Relaxed crystal structures

LaCo3CuC (P6/mmm), relaxed in r2SCAN:
{"group": "P6/mmm", "cell": {"a": 5.121, "c": 6.674}, "sites": [["La", "1a", 0, 0, 0], ["La", "1b", 0, 0, 0.5], ["Co", "6i", 0.5, 0, 0.3079], ["Cu", "2c", "1/3", "2/3", 0], ["C", "2d", "1/3", "2/3", 0.5]]}

LaCo3SiB (P6/mmm), relaxed in r2SCAN:
{"group": "P6/mmm", "cell": {"a": 5.25, "c": 6.378}, "sites": [["La", "1a", 0, 0, 0], ["La", "1b", 0, 0, 0.5], ["Co", "6i", 0.5, 0, 0.2837], ["Si", "2c", "1/3", "2/3", 0], ["B", "2d", "1/3", "2/3", 0.5]]}

ScCo3GeC (P6/mmm), relaxed in r2SCAN:
{"group": "P6/mmm", "cell": {"a": 4.995, "c": 6.374}, "sites": [["Sc", "1a", 0, 0, 0], ["Sc", "1b", 0, 0, 0.5], ["Co", "6i", 0.5, 0, 0.3001], ["Ge", "2c", "1/3", "2/3", 0], ["C", "2d", "1/3", "2/3", 0.5]]}

DyCo3NiC (P6/mmm), relaxed in r2SCAN:
{"group": "P6/mmm", "cell": {"a": 4.958, "c": 6.61}, "sites": [["Dy", "1a", 0, 0, 0], ["Dy", "1b", 0, 0, 0.5], ["Co", "6i", 0.5, 0, 0.3022], ["Ni", "2c", "1/3", "2/3", 0], ["C", "2d", "1/3", "2/3", 0.5]]}

LaCo3GeC (P6/mmm), relaxed in r2SCAN:
{"group": "P6/mmm", "cell": {"a": 5.316, "c": 6.393}, "sites": [["La", "1a", 0, 0, 0], ["La", "1b", 0, 0, 0.5], ["Co", "6i", 0.5, 0, 0.301], ["Ge", "2c", "1/3", "2/3", 0], ["C", "2d", "1/3", "2/3", 0.5]]}

LaCo3GeC (P6/mmm), no spin, relaxed in r2SCAN:
{"group": "P6/mmm", "cell": {"a": 5.257, "c": 6.423}, "sites": [["La", "1a", 0, 0, 0], ["La", "1b", 0, 0, 0.5], ["Co", "6i", 0.5, 0, 0.3002], ["Ge", "2c", "1/3", "2/3", 0], ["C", "2d", "1/3", "2/3", 0.5]]}

ScCo3SiC (P6/mmm), relaxed in r2SCAN:
{"group": "P6/mmm", "cell": {"a": 4.936, "c": 6.275}, "sites": [["Sc", "1a", 0, 0, 0], ["Sc", "1b", 0, 0, 0.5], ["Co", "6i", 0.5, 0, 0.2936], ["Si", "2c", "1/3", "2/3", 0], ["C", "2d", "1/3", "2/3", 0.5]]}
